Relaxed surfaces of Mn2SnFeRh4 (Pmmn)

Miller indices refer to the conventional cell with roughly a = 4.3 Å, b = 6.1 Å, c = 8.7 Å. A slab's termination, or an adsorbate's site, needn't be the most stable one. Unless it was free, the lattice is the bulk crystal's, which may come from another functional.

A (001) slab (4 Fe, 8 Mn, 16 Rh and 4 Sn atoms, net moment 55.9 μB), relaxed in r2SCAN:
32
Lattice="4.3424 0 0 0 6.149 0 0 0 29.5354" pbc="T T F"
Sn 1.086 4.612 7.035
Mn 1.086 1.537 7.162
Rh 3.257 0.021 7.354
Rh 3.257 3.054 7.354
Rh 1.086 0.018 9.381
Fe 3.257 1.537 9.359
Rh 1.086 3.057 9.381
Mn 3.257 4.612 9.369
Mn 1.086 1.537 11.471
Rh 3.257 3.108 11.471
Fe 1.086 4.612 11.456
Rh 3.257 6.115 11.471
Rh 1.086 3.113 13.619
Rh 1.086 6.111 13.619
Sn 3.257 1.537 13.667
Mn 3.257 4.612 13.655
Rh 3.257 0.038 15.916
Mn 1.086 1.537 15.881
Rh 3.257 3.036 15.916
Sn 1.086 4.612 15.868
Rh 1.086 0.034 18.064
Fe 3.257 1.537 18.08
Rh 1.086 3.041 18.064
Mn 3.257 4.612 18.064
Mn 1.086 1.537 20.166
Rh 3.257 3.092 20.154
Fe 1.086 4.612 20.177
Rh 3.257 6.131 20.154
Rh 1.086 3.095 22.182
Rh 1.086 6.128 22.182
Mn 3.257 4.612 22.374
Sn 3.257 1.537 22.5

A (100) slab (6 Fe, 12 Mn, 24 Rh and 6 Sn atoms, net moment 84.5 μB), relaxed in r2SCAN:
48
Lattice="6.149 0 0 0 8.7018 0 0 0 25.1959" pbc="T T F"
Sn 4.612 1.1 6.974
Mn 1.537 1.095 7.096
Mn 1.537 5.424 7.097
Rh 3.084 3.313 7.343
Rh 6.139 3.313 7.343
Fe 4.612 5.408 7.307
Rh 3.15 7.531 7.252
Rh 6.073 7.531 7.252
Rh 0.022 1.139 9.309
Rh 3.053 1.139 9.309
Fe 1.537 3.292 9.338
Sn 1.537 7.611 9.329
Mn 4.612 7.603 9.34
Mn 4.612 3.273 9.383
Rh 3.089 5.396 9.38
Rh 6.135 5.396 9.38
Mn 1.537 1.115 11.49
Sn 4.612 1.099 11.495
Rh 0.036 3.306 11.528
Rh 3.038 3.306 11.528
Mn 1.537 5.417 11.533
Fe 4.612 5.407 11.506
Rh 3.11 7.557 11.516
Rh 6.114 7.557 11.516
Rh 0.035 1.145 13.68
Rh 3.039 1.145 13.68
Fe 1.537 3.295 13.69
Mn 4.612 3.284 13.662
Rh 3.111 5.395 13.668
Rh 6.113 5.395 13.668
Sn 1.537 7.602 13.701
Mn 4.612 7.587 13.705
Rh 0.014 3.306 15.816
Rh 3.06 3.306 15.816
Mn 1.537 5.428 15.813
Mn 1.537 1.099 15.856
Sn 4.612 1.091 15.867
Fe 4.612 5.41 15.857
Rh 3.096 7.563 15.887
Rh 6.127 7.563 15.887
Rh 0.076 1.17 17.944
Rh 2.999 1.17 17.944
Fe 1.537 3.294 17.889
Rh 0.01 5.388 17.853
Rh 3.065 5.388 17.853
Mn 4.612 3.278 18.099
Mn 4.612 7.607 18.1
Sn 1.537 7.602 18.222
